Relaxed structures from a DFT study of CHC(O)CH2O adsorbed on Cu(111)

They can include metastable forms and reference structures, such as a clean host or a free molecule. Learned potentials proposed many of the starting structures, and made any amorphous part.

A slab (C3Cu64H3O2), relaxed in rev-vdW-DF2 with the first 32 atoms held:
72
Lattice="10.2041 0 0 -5.102 8.837 0 0 0 22.5" pbc="T T F"
Cu 1.276 0.736 6
Cu 3.826 0.736 6
Cu 6.378 0.736 6
Cu 8.929 0.736 6
Cu 0 2.946 6
Cu 2.551 2.946 6
Cu 5.102 2.946 6
Cu 7.653 2.946 6
Cu -1.276 5.155 6
Cu 1.275 5.155 6
Cu 3.826 5.155 6
Cu 6.378 5.155 6
Cu -2.551 7.364 6
Cu 0 7.364 6
Cu 2.551 7.364 6
Cu 5.102 7.364 6
Cu 0 0 8.083
Cu 2.551 0 8.083
Cu 5.102 0 8.083
Cu 7.653 0 8.083
Cu -1.276 2.209 8.083
Cu 1.275 2.209 8.083
Cu 3.826 2.209 8.083
Cu 6.378 2.209 8.083
Cu -2.551 4.418 8.083
Cu 0 4.418 8.083
Cu 2.551 4.418 8.083
Cu 5.102 4.418 8.083
Cu -3.827 6.628 8.083
Cu -1.276 6.628 8.083
Cu 1.276 6.628 8.083
Cu 3.826 6.628 8.083
Cu 0.012 1.49 10.102
Cu 7.614 1.488 10.141
Cu 3.798 3.695 10.13
Cu -2.583 5.891 10.141
Cu -0.023 5.896 10.14
Cu -1.299 8.113 10.138
Cu 2.509 1.476 10.18
Cu 5.092 1.475 10.167
Cu -1.309 3.676 10.164
Cu 1.24 3.694 10.159
Cu 6.367 3.677 10.169
Cu 2.525 5.929 10.173
Cu 5.068 5.922 10.17
Cu -3.857 8.115 10.18
Cu 1.265 8.116 10.176
Cu 3.805 8.11 10.158
Cu 8.983 0.817 12.037
Cu 3.795 0.74 12.2
Cu -0.008 2.979 12.232
Cu 2.517 2.961 12.208
Cu 5.036 2.964 12.207
Cu 3.781 5.145 12.206
Cu -1.305 5.177 12.187
Cu 1.239 5.163 12.205
Cu 6.343 5.155 12.188
Cu -2.534 7.34 12.184
Cu -0.048 7.348 12.183
Cu 1.306 0.741 12.328
Cu 6.282 0.754 12.261
Cu 2.516 7.348 12.286
Cu 5.077 7.307 12.272
Cu 7.567 2.998 12.351
C 8.639 2.093 13.727
O -4.672 8.451 13.811
O 2.374 8.822 13.806
C 8.52 0.751 14.134
H -0.77 2.628 14.284
C 9.692 0.045 14.807
H 4.226 7.999 15.359
H -0.001 0.731 15.504

A slab (C3Cu64H3O2), relaxed in rev-vdW-DF2 with the first 32 atoms held:
72
Lattice="10.2041 0 0 -5.102 8.837 0 0 0 22.5" pbc="T T F"
Cu 1.276 0.736 6
Cu 3.826 0.736 6
Cu 6.378 0.736 6
Cu 8.929 0.736 6
Cu 0 2.946 6
Cu 2.551 2.946 6
Cu 5.102 2.946 6
Cu 7.653 2.946 6
Cu -1.276 5.155 6
Cu 1.275 5.155 6
Cu 3.826 5.155 6
Cu 6.378 5.155 6
Cu -2.551 7.364 6
Cu 0 7.364 6
Cu 2.551 7.364 6
Cu 5.102 7.364 6
Cu 0 0 8.083
Cu 2.551 0 8.083
Cu 5.102 0 8.083
Cu 7.653 0 8.083
Cu -1.276 2.209 8.083
Cu 1.275 2.209 8.083
Cu 3.826 2.209 8.083
Cu 6.378 2.209 8.083
Cu -2.551 4.418 8.083
Cu 0 4.418 8.083
Cu 2.551 4.418 8.083
Cu 5.102 4.418 8.083
Cu -3.827 6.628 8.083
Cu -1.276 6.628 8.083
Cu 1.276 6.628 8.083
Cu 3.826 6.628 8.083
Cu 5.078 1.488 10.14
Cu -1.302 3.696 10.107
Cu 6.353 3.699 10.126
Cu 5.073 5.911 10.13
Cu -1.297 8.111 10.139
Cu 1.254 8.108 10.146
Cu -0.023 1.485 10.18
Cu 2.501 1.49 10.198
Cu 7.655 1.469 10.175
Cu 1.267 3.704 10.16
Cu 3.793 3.692 10.151
Cu -2.557 5.898 10.157
Cu -0.014 5.893 10.166
Cu 2.501 5.898 10.185
Cu -3.852 8.134 10.169
Cu 3.811 8.129 10.166
Cu -0.091 2.997 12.107
Cu 3.825 0.731 12.187
Cu 6.344 0.756 12.21
Cu 2.622 2.993 12.218
Cu 5.111 2.969 12.188
Cu 7.586 2.975 12.167
Cu -1.315 5.178 12.245
Cu 3.813 5.196 12.194
Cu 6.35 5.175 12.199
Cu 5.077 7.333 12.188
Cu -2.564 7.366 12.197
Cu -0.026 7.413 12.199
Cu 2.521 7.398 12.193
Cu 1.26 0.711 12.312
Cu 8.854 0.766 12.324
Cu 1.241 5.256 12.391
C 0.186 4.221 13.747
O -0.086 0.863 13.853
O 2.049 2.726 14.053
C 0.799 3.032 14.24
H -0.715 4.507 14.323
C 0.001 1.885 14.859
H -1.008 2.203 15.168
H 0.552 1.476 15.723

A slab (C3Cu64H3O2), relaxed in rev-vdW-DF2 with the first 32 atoms held:
72
Lattice="10.2041 0 0 -5.102 8.837 0 0 0 22.5" pbc="T T F"
Cu 1.276 0.736 6
Cu 3.826 0.736 6
Cu 6.378 0.736 6
Cu 8.929 0.736 6
Cu 0 2.946 6
Cu 2.551 2.946 6
Cu 5.102 2.946 6
Cu 7.653 2.946 6
Cu -1.276 5.155 6
Cu 1.275 5.155 6
Cu 3.826 5.155 6
Cu 6.378 5.155 6
Cu -2.551 7.364 6
Cu 0 7.364 6
Cu 2.551 7.364 6
Cu 5.102 7.364 6
Cu 0 0 8.083
Cu 2.551 0 8.083
Cu 5.102 0 8.083
Cu 7.653 0 8.083
Cu -1.276 2.209 8.083
Cu 1.275 2.209 8.083
Cu 3.826 2.209 8.083
Cu 6.378 2.209 8.083
Cu -2.551 4.418 8.083
Cu 0 4.418 8.083
Cu 2.551 4.418 8.083
Cu 5.102 4.418 8.083
Cu -3.827 6.628 8.083
Cu -1.276 6.628 8.083
Cu 1.276 6.628 8.083
Cu 3.826 6.628 8.083
Cu -0.019 1.486 10.138
Cu 2.525 1.494 10.148
Cu 7.625 1.483 10.146
Cu -1.299 3.694 10.141
Cu 5.086 5.909 10.107
Cu -3.846 8.112 10.123
Cu -1.294 8.114 10.127
Cu 5.077 1.51 10.184
Cu 1.264 3.715 10.198
Cu 3.804 3.68 10.158
Cu 6.343 3.687 10.164
Cu -2.587 5.894 10.155
Cu -0.002 5.893 10.172
Cu 2.526 5.899 10.181
Cu 1.262 8.098 10.169
Cu 3.78 8.101 10.174
Cu 3.874 5.212 12.11
Cu 1.23 0.713 12.184
Cu 3.805 0.72 12.192
Cu 6.358 0.751 12.197
Cu 8.907 0.757 12.206
Cu 2.499 2.85 12.207
Cu -0.059 2.945 12.188
Cu 7.651 2.944 12.202
Cu -1.325 5.161 12.195
Cu 6.366 5.176 12.233
Cu -2.582 7.375 12.195
Cu -0.077 7.398 12.188
Cu 5.108 7.407 12.171
Cu 1.203 5.177 12.332
Cu 2.561 7.413 12.313
Cu 5.132 2.929 12.391
C 4.768 4.348 13.758
O 1.994 6.308 13.856
O 2.514 3.546 14.01
C 3.429 4.449 14.231
H 5.477 4.973 14.331
C 2.847 5.713 14.854
H 3.63 6.425 15.159
H 2.219 5.446 15.721

A slab (C3Cu64H3O2), relaxed in rev-vdW-DF2 with the first 32 atoms held:
72
Lattice="10.2041 0 0 -5.102 8.837 0 0 0 22.5" pbc="T T F"
Cu 1.276 0.736 6
Cu 3.826 0.736 6
Cu 6.378 0.736 6
Cu 8.929 0.736 6
Cu 0 2.946 6
Cu 2.551 2.946 6
Cu 5.102 2.946 6
Cu 7.653 2.946 6
Cu -1.276 5.155 6
Cu 1.275 5.155 6
Cu 3.826 5.155 6
Cu 6.378 5.155 6
Cu -2.551 7.364 6
Cu 0 7.364 6
Cu 2.551 7.364 6
Cu 5.102 7.364 6
Cu 0 0 8.083
Cu 2.551 0 8.083
Cu 5.102 0 8.083
Cu 7.653 0 8.083
Cu -1.276 2.209 8.083
Cu 1.275 2.209 8.083
Cu 3.826 2.209 8.083
Cu 6.378 2.209 8.083
Cu -2.551 4.418 8.083
Cu 0 4.418 8.083
Cu 2.551 4.418 8.083
Cu 5.102 4.418 8.083
Cu -3.827 6.628 8.083
Cu -1.276 6.628 8.083
Cu 1.276 6.628 8.083
Cu 3.826 6.628 8.083
Cu 7.625 1.491 10.125
Cu -1.306 3.694 10.133
Cu 1.246 3.691 10.142
Cu 3.804 3.687 10.141
Cu -0.03 5.908 10.138
Cu 2.526 5.907 10.139
Cu 1.245 8.122 10.129
Cu 0 1.472 10.176
Cu 2.522 1.473 10.167
Cu 5.061 1.476 10.151
Cu 6.357 3.721 10.158
Cu -2.59 5.936 10.197
Cu 5.088 5.906 10.164
Cu -3.85 8.115 10.192
Cu -1.318 8.108 10.159
Cu 3.812 8.109 10.155
Cu 3.858 0.748 12.24
Cu 6.363 0.755 12.192
Cu 8.869 0.774 12.2
Cu 5.069 2.946 12.176
Cu 7.634 2.944 12.2
Cu -0.041 2.974 12.208
Cu 2.507 2.993 12.181
Cu 3.759 5.144 12.176
Cu -1.275 5.152 12.175
Cu 1.241 5.17 12.214
Cu 0.005 7.362 12.189
Cu 2.485 7.382 12.197
Cu 4.948 7.418 12.211
Cu 1.211 0.802 12.336
Cu 6.354 5.066 12.265
Cu -2.485 7.441 12.338
O 6.207 6.608 13.52
C 2.503 0.158 13.721
H 3.167 0.977 14.103
C -3.835 7.021 14.867
C -3.057 8.336 14.963
H -3.264 6.261 15.428
H 5.388 7.147 15.357
O -2.817 8.8 16.074
